Relaxed structures from a DFT study of these cases:
- tetrakis(ethylmethylamido)hafnium adsorbed on a full inhibitor layer of ethanol (bound by EtOH → C2H5O* + ½ H2; 4.7 per nm²) on bare Cu(111)
- the reaction Hf(NEtMe)4 → Hf(NEtMe)3* + NEtMe* (Hf(NEtMe)4 = tetrakis(ethylmethylamido)hafnium) at a full inhibitor layer of ethanol (bound by EtOH → C2H5O* + ½ H2; 4.7 per nm²) on bare Cu(111)
- the reaction [C2H5O]* + Hf(NEtMe)4 → NEtMe* + [C2H5O]Hf(NEtMe)3 (Hf(NEtMe)4 = tetrakis(ethylmethylamido)hafnium) at a full inhibitor layer of ethanol (bound by EtOH → C2H5O* + ½ H2; 4.7 per nm²) on bare Cu(111)
- the reaction Hf(NEtMe)4 → C12H31HfN4* + H* (by C-H scission; Hf(NEtMe)4 = tetrakis(ethylmethylamido)hafnium) at a full inhibitor layer of ethanol (bound by EtOH → C2H5O* + ½ H2; 4.7 per nm²) on bare Cu(111)
- tetrakis(ethylmethylamido)hafnium adsorbed on a full inhibitor layer of ethanol (bound by EtOH → C2H5O* + ½ H2; 4.7 per nm²), less one molecule per cell, on bare Cu(111)
- the reaction Hf(NEtMe)4 → Hf(NEtMe)3* + NEtMe* (Hf(NEtMe)4 = tetrakis(ethylmethylamido)hafnium) at a full inhibitor layer of ethanol (bound by EtOH → C2H5O* + ½ H2; 4.7 per nm²), less one molecule per cell, on bare Cu(111)
- the reaction [C2H5O]* + Hf(NEtMe)4 → NEtMe* + [C2H5O]Hf(NEtMe)3 (Hf(NEtMe)4 = tetrakis(ethylmethylamido)hafnium) at a full inhibitor layer of ethanol (bound by EtOH → C2H5O* + ½ H2; 4.7 per nm²), less one molecule per cell, on bare Cu(111)
- the reaction Hf(NEtMe)4 → C12H31HfN4* + H* (by C-H scission; Hf(NEtMe)4 = tetrakis(ethylmethylamido)hafnium) at a full inhibitor layer of ethanol (bound by EtOH → C2H5O* + ½ H2; 4.7 per nm²), less one molecule per cell, on bare Cu(111)

They can include metastable forms and reference structures, such as a clean host or a free molecule. Learned potentials proposed many of the starting structures, and made any amorphous part.

A slab (C24Cu108H62HfN4O6), relaxed in r2SCAN+rVV10 with the first 54 atoms held:
205
Lattice="13.0813 0 0 -6.5407 11.3288 0 0 0 30" pbc="T T F"
Cu 2.907 0 6
Cu 7.267 0 6
Cu 11.628 0 6
Cu 0.727 1.259 6
Cu 5.087 1.259 6
Cu 9.448 1.259 6
Cu -1.454 2.518 6
Cu 2.907 2.518 6
Cu 7.267 2.518 6
Cu 0.727 3.776 6
Cu 5.087 3.776 6
Cu 9.448 3.776 6
Cu -1.454 5.035 6
Cu 2.907 5.035 6
Cu 7.267 5.035 6
Cu -3.634 6.294 6
Cu 0.727 6.294 6
Cu 5.087 6.294 6
Cu -1.454 7.553 6
Cu 2.907 7.553 6
Cu 7.267 7.553 6
Cu -3.634 8.811 6
Cu 0.727 8.811 6
Cu 5.087 8.811 6
Cu -5.814 10.07 6
Cu -1.453 10.07 6
Cu 2.907 10.07 6
Cu 1.454 0 8.056
Cu 5.814 0 8.056
Cu 10.174 0 8.056
Cu -0.727 1.259 8.056
Cu 3.634 1.259 8.056
Cu 7.994 1.259 8.056
Cu 1.454 2.518 8.056
Cu 5.814 2.518 8.056
Cu 10.174 2.518 8.056
Cu -0.727 3.776 8.056
Cu 3.634 3.776 8.056
Cu 7.994 3.776 8.056
Cu -2.907 5.035 8.056
Cu 1.454 5.035 8.056
Cu 5.814 5.035 8.056
Cu -0.727 6.294 8.056
Cu 3.634 6.294 8.056
Cu 7.994 6.294 8.056
Cu -2.907 7.553 8.056
Cu 1.454 7.553 8.056
Cu 5.814 7.553 8.056
Cu -5.087 8.811 8.056
Cu -0.727 8.811 8.056
Cu 3.634 8.811 8.056
Cu -2.907 10.07 8.056
Cu 1.454 10.07 8.056
Cu 5.814 10.07 8.056
Cu 6.511 1.249 10.101
Cu 10.92 1.247 10.149
Cu 2.193 1.253 10.085
Cu -0.01 2.523 10.105
Cu 4.342 2.496 10.092
Cu 8.711 2.496 10.061
Cu 10.906 3.745 10.083
Cu 6.542 3.776 10.106
Cu 0.008 5.025 10.11
Cu 4.324 5.011 10.089
Cu 8.713 5.022 10.089
Cu -2.2 6.308 10.11
Cu 2.171 6.278 10.101
Cu 6.548 6.275 10.103
Cu 0.004 7.538 10.127
Cu 4.35 7.55 10.119
Cu 8.705 7.536 10.087
Cu -2.171 8.802 10.083
Cu 2.17 8.786 10.116
Cu 6.541 8.782 10.125
Cu -0.004 10.05 10.088
Cu -4.374 10.079 10.127
Cu 4.372 10.058 10.089
Cu -2.178 11.313 10.128
Cu 2.182 11.318 10.062
Cu 6.525 11.298 10.086
Cu 2.147 3.76 10.195
Cu 0.743 1.216 12.011
Cu -1.502 5.044 12.042
Cu 7.297 0.021 12.089
Cu 9.431 1.25 12.113
Cu 7.283 2.488 12.118
Cu 9.442 3.715 12.051
Cu 5.093 3.77 12.089
Cu -3.608 6.271 12.137
Cu 5.089 6.25 12.074
Cu -3.638 8.796 12.064
Cu -1.453 10.087 12.125
Cu 2.896 10.088 12.082
Cu 11.584 0.02 12.167
Cu 5.165 1.266 12.176
Cu 2.877 2.551 12.178
Cu 7.242 4.934 12.19
Cu 2.928 5.001 12.197
Cu 0.683 6.26 12.155
Cu -1.486 7.497 12.17
Cu 7.26 7.532 12.168
Cu 2.921 7.582 12.167
Cu 5.059 8.735 12.163
Cu 0.8 8.848 12.163
Cu -5.756 10.043 12.176
Cu -3.647 11.261 12.184
Cu 11.619 2.465 12.251
Cu 0.645 3.761 12.282
O 3.654 1.243 13.517
O -0.702 8.814 13.493
O 5.801 10.047 13.494
O 8.058 6.159 13.557
O 2.179 6.325 13.556
N -0.459 3.13 13.868
H -2.078 4.447 14.04
H 0.788 1.436 14.164
H 9.679 1.808 14.617
H 9.467 0.056 14.656
C 0.314 2.246 14.742
C -1.326 3.977 14.698
H 4.513 5.974 14.739
H -0.151 5.776 14.794
C 3.813 1.279 14.929
H 5.163 2.95 14.907
H 7.346 3.973 14.94
C 8.358 5.866 14.918
H 4.093 7.687 14.886
H 6.449 7.894 14.865
C -0.775 8.94 14.906
H -2.824 9.602 14.92
C 5.828 9.948 14.912
H 7.307 1.231 15.007
H 9.362 5.427 14.976
C 2.417 6.346 14.955
H 7.778 9.05 15.022
H 3.465 3.396 15.115
H -2.619 7.854 15.086
H 4.573 0.54 15.215
H -0.341 9.908 15.192
C 9.425 0.964 15.281
H 1.125 2.772 15.262
C 3.857 6.685 15.253
C 6.753 8.832 15.338
H 4.805 9.777 15.272
H 6.154 10.908 15.324
H 2.866 0.979 15.399
C 4.225 2.66 15.39
H -1.896 3.327 15.383
H 2.162 5.363 15.37
H 1.751 7.084 15.421
H -0.16 8.153 15.36
C -2.207 8.823 15.379
H -0.333 1.779 15.499
C 7.347 4.908 15.507
C -0.644 5.085 15.483
H 6.344 5.333 15.47
H 8.379 6.804 15.484
C 8.023 1.144 15.832
H -1.391 5.648 16.053
H 0.099 4.705 16.187
O 10.391 0.862 16.293
H 4.062 6.642 16.327
H 7.963 2.05 16.441
H 6.741 8.692 16.422
H 7.737 0.29 16.453
H 4.367 2.687 16.474
H -2.272 8.919 16.467
H 7.589 4.684 16.55
H 2.786 9.777 17.038
H 1.042 0.01 17.401
H 0.966 3.209 17.62
H 9.715 4.264 17.621
H -1.811 3.469 17.81
H 0.863 8.426 17.792
H 6.157 10.402 17.836
H 2.159 1.963 17.985
C 2.711 9.512 18.098
Hf 10.677 0.983 18.2
H 3.297 8.586 18.229
C -6.221 11.155 18.21
H 0.637 10.114 18.285
C 1.461 2.674 18.434
C 10.376 3.796 18.373
C 1.25 9.222 18.435
N -0.401 1.013 18.631
H -1.694 5.641 18.887
N 3.309 10.581 18.881
N 9.743 2.617 18.95
H 2.045 3.392 19.014
H 7.783 3.404 18.959
H -5.674 10.696 19.048
C 0.432 1.976 19.321
C -2.274 4.857 19.381
H 1.128 8.898 19.47
C 8.491 2.876 19.619
H -0.218 2.729 19.777
H 9.942 5.328 19.85
H 8.029 1.932 19.914
H 0.958 1.477 20.152
H -1.661 4.416 20.17
C 3.542 10.228 20.27
H 4.136 9.305 20.36
H 8.609 3.486 20.523
H 2.614 10.083 20.836
H 4.101 11.024 20.776

A slab (C24Cu108H62HfN4O6), relaxed in r2SCAN+rVV10 with the first 54 atoms held:
205
Lattice="13.0813 0 0 -6.5407 11.3288 0 0 0 30" pbc="T T F"
Cu 2.907 0 6
Cu 7.267 0 6
Cu 11.628 0 6
Cu 0.727 1.259 6
Cu 5.087 1.259 6
Cu 9.448 1.259 6
Cu -1.454 2.518 6
Cu 2.907 2.518 6
Cu 7.267 2.518 6
Cu 0.727 3.776 6
Cu 5.087 3.776 6
Cu 9.448 3.776 6
Cu -1.454 5.035 6
Cu 2.907 5.035 6
Cu 7.267 5.035 6
Cu -3.634 6.294 6
Cu 0.727 6.294 6
Cu 5.087 6.294 6
Cu -1.454 7.553 6
Cu 2.907 7.553 6
Cu 7.267 7.553 6
Cu -3.634 8.811 6
Cu 0.727 8.811 6
Cu 5.087 8.811 6
Cu -5.814 10.07 6
Cu -1.453 10.07 6
Cu 2.907 10.07 6
Cu 1.454 0 8.056
Cu 5.814 0 8.056
Cu 10.174 0 8.056
Cu -0.727 1.259 8.056
Cu 3.634 1.259 8.056
Cu 7.994 1.259 8.056
Cu 1.454 2.518 8.056
Cu 5.814 2.518 8.056
Cu 10.174 2.518 8.056
Cu -0.727 3.776 8.056
Cu 3.634 3.776 8.056
Cu 7.994 3.776 8.056
Cu -2.907 5.035 8.056
Cu 1.454 5.035 8.056
Cu 5.814 5.035 8.056
Cu -0.727 6.294 8.056
Cu 3.634 6.294 8.056
Cu 7.994 6.294 8.056
Cu -2.907 7.553 8.056
Cu 1.454 7.553 8.056
Cu 5.814 7.553 8.056
Cu -5.087 8.811 8.056
Cu -0.727 8.811 8.056
Cu 3.634 8.811 8.056
Cu -2.907 10.07 8.056
Cu 1.454 10.07 8.056
Cu 5.814 10.07 8.056
Cu 2.193 1.247 10.082
Cu 10.922 1.245 10.149
Cu 6.525 1.267 10.143
Cu -0.01 2.519 10.102
Cu 4.343 2.492 10.09
Cu 8.71 2.507 10.105
Cu 10.884 3.739 10.12
Cu 6.541 3.756 10.097
Cu 0.008 5.018 10.118
Cu 4.322 5.015 10.085
Cu 8.715 5 10.095
Cu -2.184 6.301 10.084
Cu 2.166 6.277 10.096
Cu 6.539 6.256 10.092
Cu 0.001 7.533 10.128
Cu 8.709 7.538 10.065
Cu 4.345 7.551 10.11
Cu -2.175 8.804 10.091
Cu 2.162 8.789 10.116
Cu 6.527 8.798 10.084
Cu -0.011 10.05 10.095
Cu -4.373 10.07 10.13
Cu 4.365 10.058 10.092
Cu -2.175 11.307 10.126
Cu 2.178 11.319 10.063
Cu 6.523 11.294 10.09
Cu 2.148 3.76 10.191
Cu 0.738 1.2 12.008
Cu 7.296 0.002 12.099
Cu 9.447 1.22 12.1
Cu 5.068 3.779 12.064
Cu -1.5 5.064 12.054
Cu 5.098 6.263 12.085
Cu 9.426 6.296 12.084
Cu 7.272 7.503 12.084
Cu 2.917 7.57 12.148
Cu 5.061 8.726 12.146
Cu -3.659 8.761 12.092
Cu -1.464 10.077 12.15
Cu 2.889 10.074 12.092
Cu 5.136 1.247 12.18
Cu 2.871 2.548 12.165
Cu 7.248 2.46 12.202
Cu 11.616 2.463 12.246
Cu 9.489 3.764 12.166
Cu 2.924 5.006 12.194
Cu 7.229 5.06 12.157
Cu 0.69 6.256 12.164
Cu -1.506 7.485 12.161
Cu 0.789 8.832 12.168
Cu -5.761 10.015 12.172
Cu -3.656 11.24 12.174
Cu 5.046 11.326 12.184
Cu 0.665 3.742 12.289
O 3.593 1.244 13.512
O 7.992 3.794 13.537
O -0.72 8.756 13.497
O 5.823 9.98 13.504
O 2.249 6.328 13.583
N -0.435 3.09 13.855
H 0.663 1.282 14.124
H -1.808 4.667 14.056
H 10.248 0.048 14.739
C 0.17 2.073 14.713
C -1.201 4.009 14.705
H 4.104 4.816 14.83
H 8.066 6.135 14.754
H 6.298 7.645 14.783
H 7.836 0.511 14.866
C 3.625 1.262 14.935
C 7.808 4.009 14.931
C 2.74 6.476 14.911
H 3.539 7.231 14.917
C -0.758 8.653 14.915
H 7.709 8.707 14.937
C 5.815 9.738 14.907
H 0.314 5.488 15.031
H -2.719 7.761 15.003
H 5.423 0.097 15.052
H 5.687 1.841 15.081
H 6.728 4.022 15.135
H -2.719 9.527 15.095
H 9.966 1.719 15.198
H -0.232 7.737 15.207
H 4.78 9.563 15.222
H 2.946 0.485 15.311
H -0.593 1.589 15.338
H 3.244 2.23 15.284
H -1.928 3.427 15.295
H 9.521 5.281 15.286
C 6.677 8.552 15.269
H -0.21 9.501 15.342
C 5.031 1.041 15.436
H 0.941 2.49 15.374
H 2.483 4.399 15.405
C 3.265 5.16 15.445
C 8.433 5.314 15.376
C -2.187 8.625 15.414
H 6.163 10.641 15.417
H 8.243 3.164 15.481
H 1.932 6.859 15.548
C 9.863 0.681 15.554
C -0.383 4.895 15.627
C 8.402 0.362 15.791
H 1.739 10.651 16.105
H -1.046 5.574 16.171
H 0.182 4.324 16.366
H 8.18 5.53 16.418
H 6.678 8.393 16.351
H 5.069 1.016 16.529
H 3.609 5.26 16.479
H -2.217 8.57 16.506
H 7.98 1.009 16.566
O 10.632 0.499 16.708
H 3.345 9.213 17.014
H -5.072 10.606 16.998
H 0.557 0.778 17.097
H 10.337 3.45 17.413
H 3.343 7.525 17.518
C 1.056 0.015 17.709
H 2.865 1.198 17.752
C 3.654 8.529 17.809
H 4.748 8.533 17.859
H 9.003 4.204 18.299
C 9.994 3.76 18.404
Hf 11.241 0.125 18.51
C 2.21 0.68 18.455
H 7.581 8.841 18.614
N 6.6 10.715 18.562
H -2.411 4.532 18.774
H 9.217 1.835 18.945
H -3.724 11.28 18.995
H 1.939 8.894 19.055
C 3.039 8.918 19.142
H 1.834 1.411 19.173
C 9.95 2.558 19.342
C 7.107 9.571 19.29
N 11.223 1.874 19.525
N 3.475 10.226 19.595
H -0.546 3.53 19.805
H 6.291 9.067 19.813
H 3.297 8.159 19.899
H -5.226 9.846 20.044
C -0.897 2.617 20.306
H 9.551 2.864 20.322
H -0.025 1.995 20.508
H 1.768 10.582 20.802
C 2.867 10.562 20.868
H 9.746 0.213 21.207
H -1.324 2.92 21.273
H 3.128 9.827 21.643

A slab (C24Cu108H62HfN4O6), relaxed in r2SCAN+rVV10 with the first 54 atoms held:
205
Lattice="13.0813 0 0 -6.5407 11.3288 0 0 0 30" pbc="T T F"
Cu 2.907 0 6
Cu 7.267 0 6
Cu 11.628 0 6
Cu 0.727 1.259 6
Cu 5.087 1.259 6
Cu 9.448 1.259 6
Cu -1.454 2.518 6
Cu 2.907 2.518 6
Cu 7.267 2.518 6
Cu 0.727 3.776 6
Cu 5.087 3.776 6
Cu 9.448 3.776 6
Cu -1.454 5.035 6
Cu 2.907 5.035 6
Cu 7.267 5.035 6
Cu -3.634 6.294 6
Cu 0.727 6.294 6
Cu 5.087 6.294 6
Cu -1.454 7.553 6
Cu 2.907 7.553 6
Cu 7.267 7.553 6
Cu -3.634 8.811 6
Cu 0.727 8.811 6
Cu 5.087 8.811 6
Cu -5.814 10.07 6
Cu -1.453 10.07 6
Cu 2.907 10.07 6
Cu 1.454 0 8.056
Cu 5.814 0 8.056
Cu 10.174 0 8.056
Cu -0.727 1.259 8.056
Cu 3.634 1.259 8.056
Cu 7.994 1.259 8.056
Cu 1.454 2.518 8.056
Cu 5.814 2.518 8.056
Cu 10.174 2.518 8.056
Cu -0.727 3.776 8.056
Cu 3.634 3.776 8.056
Cu 7.994 3.776 8.056
Cu -2.907 5.035 8.056
Cu 1.454 5.035 8.056
Cu 5.814 5.035 8.056
Cu -0.727 6.294 8.056
Cu 3.634 6.294 8.056
Cu 7.994 6.294 8.056
Cu -2.907 7.553 8.056
Cu 1.454 7.553 8.056
Cu 5.814 7.553 8.056
Cu -5.087 8.811 8.056
Cu -0.727 8.811 8.056
Cu 3.634 8.811 8.056
Cu -2.907 10.07 8.056
Cu 1.454 10.07 8.056
Cu 5.814 10.07 8.056
Cu 8.695 0.015 10.11
Cu 2.183 1.238 10.075
Cu 6.522 1.239 10.132
Cu 10.891 1.245 10.12
Cu -0.035 2.498 10.086
Cu 4.363 2.498 10.081
Cu 8.735 2.519 10.092
Cu 2.198 3.77 10.104
Cu 6.543 3.772 10.068
Cu -0.011 5.033 10.098
Cu 4.346 5.038 10.096
Cu 8.728 5.002 10.109
Cu -2.179 6.257 10.101
Cu 2.15 6.273 10.127
Cu 6.514 6.283 10.106
Cu 0.002 7.537 10.114
Cu 4.351 7.54 10.118
Cu 8.717 7.535 10.062
Cu -2.19 8.822 10.082
Cu 2.159 8.779 10.102
Cu 6.531 8.796 10.11
Cu -4.387 10.075 10.146
Cu -0.017 10.061 10.095
Cu 4.353 10.052 10.075
Cu -2.187 11.322 10.141
Cu 6.527 11.294 10.086
Cu -2.172 3.779 10.161
Cu 0.747 3.702 12.044
Cu -1.532 7.559 12.045
Cu 2.88 10.066 12.048
Cu 11.602 0.009 12.105
Cu 0.709 1.233 12.052
Cu 2.902 2.525 12.09
Cu 7.253 2.543 12.091
Cu 5.129 3.779 12.071
Cu 7.279 5.026 12.128
Cu 9.436 6.282 12.115
Cu 7.294 7.508 12.105
Cu 2.861 7.595 12.142
Cu -3.669 8.771 12.11
Cu 0.722 8.778 12.147
Cu 5.052 8.756 12.136
Cu 7.252 0.033 12.184
Cu 9.4 1.203 12.152
Cu 5.124 1.299 12.204
Cu -1.397 2.502 12.204
Cu 9.422 3.833 12.193
Cu 2.894 4.977 12.153
Cu 0.697 6.298 12.214
Cu 5.163 6.267 12.181
Cu -5.792 10.032 12.212
Cu -1.522 10.03 12.172
Cu -3.686 11.255 12.198
Cu -1.398 5.018 12.273
O 3.517 1.264 13.536
O 10.09 2.476 13.536
O 3.63 6.335 13.509
O -0.013 10.034 13.538
O 5.651 10.052 13.532
N -0.224 5.621 13.851
H 1.268 4.149 14.051
H -1.374 7.368 14.198
H 7.702 1.95 14.603
H 1.942 1.79 14.745
H 3.586 3.675 14.676
C 0.559 4.707 14.691
C -1.014 6.478 14.732
H -3.619 7.451 14.682
H 12.421 0.995 14.824
C 3.023 1.608 14.826
H -0.812 3.082 14.782
H 2.912 8.617 14.762
H 7.717 9.148 14.838
C 9.762 2.495 14.926
C 3.712 6.629 14.9
C 5.262 10.282 14.88
H 4.183 10.494 14.903
H 8.769 0.594 14.967
H 1.696 7.371 15.029
C 0.068 9.977 14.956
H 7.011 3.864 15.129
H 7.904 5.379 15.06
H -1.893 5.972 15.142
H 4.73 6.976 15.126
H 5.891 0.655 15.245
C 8.555 1.637 15.215
H 9.588 3.533 15.236
C 2.706 7.685 15.296
H -0.183 8.963 15.284
H 1.104 10.169 15.258
H -1.897 10.738 15.271
C 3.72 2.835 15.366
H 1.185 5.303 15.375
C 12.571 0.118 15.457
H 3.159 0.757 15.505
H 10.616 2.124 15.5
H 4.793 2.661 15.472
C -0.264 3.713 15.482
H 6.201 5.383 15.51
H 3.545 5.705 15.466
H 5.43 9.369 15.463
H -5.981 11.234 15.484
C 7.144 4.832 15.631
H -0.414 6.824 15.589
C -3.729 8.01 15.625
H -3.006 8.835 15.586
C -0.878 10.971 15.581
H 7.227 7.71 15.74
C 7.942 8.54 15.718
H 0.383 3.075 16.092
H -0.984 4.199 16.145
H 8.27 1.703 16.269
H 3.314 3.114 16.343
H 2.747 7.882 16.372
H 12.232 0.354 16.47
H -5.279 9.146 16.617
O -3.414 7.175 16.711
H -0.822 10.935 16.673
N 7.546 4.678 17.016
H 4.786 4.945 17.236
H 6.374 2.964 17.318
C 6.608 3.915 17.824
Hf 9.064 5.737 17.848
H 11.455 2.587 17.9
H 9.686 2.598 17.977
C 5.314 4.658 18.146
H -0.417 4.653 18.34
C 10.589 3.007 18.436
N -2.513 4.45 18.36
H -1.314 6.144 18.569
H 4.643 4.031 18.739
H 5.538 5.564 18.712
H 6.206 8.025 18.656
H 7.099 3.639 18.767
C -1.295 5.08 18.852
H -4.468 8.529 18.99
H 10.633 2.629 19.467
N 8.382 6.551 19.59
C 6.582 8.293 19.646
C 8.07 7.962 19.753
H 6.409 9.361 19.801
C -1.1 4.981 20.363
H 5.996 7.749 20.389
H 8.444 4.731 20.629
H -1.02 3.942 20.687
H -0.186 5.494 20.67
H -4.631 8.31 20.727
C 8.064 5.75 20.754
H -1.945 5.438 20.883
H 6.984 5.674 20.949
H 8.533 6.16 21.662

A slab (C13Cu108H33NO5), relaxed in r2SCAN+rVV10 with the first 54 atoms held:
160
Lattice="13.0813 0 0 -6.5407 11.3288 0 0 0 30" pbc="T T F"
Cu 2.907 0 6
Cu 7.267 0 6
Cu 11.628 0 6
Cu 0.727 1.259 6
Cu 5.087 1.259 6
Cu 9.448 1.259 6
Cu -1.454 2.518 6
Cu 2.907 2.518 6
Cu 7.267 2.518 6
Cu 0.727 3.776 6
Cu 5.087 3.776 6
Cu 9.448 3.776 6
Cu -1.454 5.035 6
Cu 2.907 5.035 6
Cu 7.267 5.035 6
Cu -3.634 6.294 6
Cu 0.727 6.294 6
Cu 5.087 6.294 6
Cu -1.454 7.553 6
Cu 2.907 7.553 6
Cu 7.267 7.553 6
Cu -3.634 8.811 6
Cu 0.727 8.811 6
Cu 5.087 8.811 6
Cu -5.814 10.07 6
Cu -1.453 10.07 6
Cu 2.907 10.07 6
Cu 1.454 0 8.056
Cu 5.814 0 8.056
Cu 10.174 0 8.056
Cu -0.727 1.259 8.056
Cu 3.634 1.259 8.056
Cu 7.994 1.259 8.056
Cu 1.454 2.518 8.056
Cu 5.814 2.518 8.056
Cu 10.174 2.518 8.056
Cu -0.727 3.776 8.056
Cu 3.634 3.776 8.056
Cu 7.994 3.776 8.056
Cu -2.907 5.035 8.056
Cu 1.454 5.035 8.056
Cu 5.814 5.035 8.056
Cu -0.727 6.294 8.056
Cu 3.634 6.294 8.056
Cu 7.994 6.294 8.056
Cu -2.907 7.553 8.056
Cu 1.454 7.553 8.056
Cu 5.814 7.553 8.056
Cu -5.087 8.811 8.056
Cu -0.727 8.811 8.056
Cu 3.634 8.811 8.056
Cu -2.907 10.07 8.056
Cu 1.454 10.07 8.056
Cu 5.814 10.07 8.056
Cu 8.699 0.009 10.109
Cu 2.181 1.229 10.079
Cu 6.523 1.237 10.125
Cu 10.892 1.239 10.132
Cu -0.038 2.494 10.087
Cu 4.358 2.493 10.081
Cu 8.737 2.516 10.094
Cu 2.191 3.762 10.107
Cu 6.54 3.77 10.066
Cu -0.016 5.03 10.109
Cu 4.338 5.035 10.093
Cu 8.725 5 10.108
Cu -2.182 6.252 10.104
Cu 2.144 6.269 10.137
Cu 6.511 6.281 10.104
Cu 0.001 7.531 10.115
Cu 4.344 7.535 10.118
Cu 8.716 7.532 10.063
Cu -2.189 8.816 10.08
Cu 2.162 8.775 10.105
Cu 6.531 8.788 10.102
Cu -4.384 10.07 10.142
Cu -0.017 10.056 10.093
Cu 4.357 10.051 10.083
Cu -2.186 11.317 10.14
Cu 6.522 11.288 10.09
Cu -2.174 3.775 10.169
Cu -1.53 7.558 12.043
Cu 11.598 0.01 12.144
Cu 0.704 1.231 12.052
Cu 2.891 2.513 12.097
Cu 7.254 2.541 12.084
Cu 0.738 3.697 12.051
Cu 5.124 3.774 12.061
Cu 7.272 5.026 12.129
Cu 9.435 6.284 12.12
Cu 7.297 7.499 12.105
Cu 5.057 8.745 12.127
Cu -3.66 8.767 12.116
Cu 0.725 8.777 12.14
Cu 2.89 10.06 12.056
Cu 7.257 0.031 12.167
Cu 9.398 1.196 12.16
Cu 5.131 1.293 12.189
Cu -1.406 2.501 12.213
Cu 9.413 3.844 12.189
Cu 2.883 4.966 12.153
Cu 0.682 6.298 12.237
Cu 5.157 6.261 12.169
Cu 2.861 7.588 12.159
Cu -5.774 10.021 12.182
Cu -1.514 10.025 12.171
Cu -3.676 11.256 12.204
Cu -1.409 5.021 12.297
O 3.582 1.274 13.53
O 10.051 2.499 13.527
O 3.641 6.303 13.507
O 0.023 10.047 13.532
O 5.758 10.024 13.497
N -0.282 5.648 13.887
H 1.247 4.214 14.08
H -1.435 7.405 14.216
H 3.902 3.695 14.606
H 7.701 3.1 14.745
C 0.535 4.758 14.725
H 7.948 1.346 14.764
C -1.042 6.539 14.767
H 3.176 8.607 14.803
C 3.257 1.665 14.86
H 2.188 1.91 14.898
C 9.762 2.499 14.922
H -0.785 3.072 14.899
C 3.802 6.55 14.903
C 0.237 10 14.936
C 5.776 10.059 14.917
H -0.039 0.75 15.005
H 4.857 6.775 15.101
H 1.873 7.464 15.127
H -5.312 10.844 15.055
C 8.289 2.292 15.194
H -1.906 6.045 15.23
H 1.233 10.408 15.155
H 5.701 0.482 15.329
H 5.151 2.631 15.256
C 4.082 2.857 15.288
H 10.086 3.457 15.341
C 2.918 7.693 15.347
H 0.235 8.955 15.259
H 6.046 9.062 15.289
H 4.764 10.292 15.276
H 10.355 1.707 15.398
H 1.157 5.378 15.391
H -1.817 10.339 15.432
C -6.317 11.094 15.404
H 3.424 0.817 15.532
H 3.55 5.639 15.455
C -0.227 3.742 15.557
H -0.403 6.923 15.577
C -0.839 10.771 15.659
H 0.472 3.142 16.147
H -0.925 4.215 16.249
H 8.096 2.279 16.271
H 3.82 3.167 16.303
H 3.022 7.88 16.419
H -6.308 11.151 16.496
H -0.683 10.745 16.741

A molecule (C11H29HfN3O), relaxed in r2SCAN+rVV10:
45
C11H29HfN3O
C 1.074 2.12 -3.202
C 1.829 2.227 -1.89
O 1.407 1.262 -0.972
H 1.395 2.897 -3.899
H 0.001 2.229 -3.031
H 1.249 1.148 -3.666
H 2.906 2.109 -2.064
H 1.684 3.227 -1.458
Hf 0.254 0.001 -0.061
C 2.898 -1.636 2.54
C 2.706 -1.321 1.058
N 1.364 -1.584 0.559
C 1.036 -2.991 0.492
H 2.733 -2.694 2.749
H 2.201 -1.055 3.147
H 3.915 -1.392 2.855
H 2.938 -0.261 0.891
H 3.443 -1.89 0.467
H 1.796 -3.555 -0.071
H 0.075 -3.128 -0.009
H 0.956 -3.458 1.483
C -1.103 2.902 0.425
C -1.267 2.084 1.695
N -0.667 0.77 1.593
C -0.851 0.021 2.821
H -1.526 2.378 -0.44
H -0.05 3.101 0.219
H -1.62 3.859 0.511
H -0.832 2.638 2.543
H -2.341 1.981 1.927
H -0.415 -0.976 2.735
H -1.919 -0.094 3.062
H -0.379 0.523 3.68
C -3.302 -0.505 -0.079
C -2.597 -0.959 -1.342
N -1.163 -0.777 -1.293
C -0.524 -1.289 -2.496
H -2.925 -1.043 0.793
H -4.375 -0.688 -0.159
H -3.148 0.56 0.098
H -3.014 -0.421 -2.21
H -2.822 -2.024 -1.52
H 0.566 -1.163 -2.448
H -0.869 -0.771 -3.403
H -0.714 -2.364 -2.631
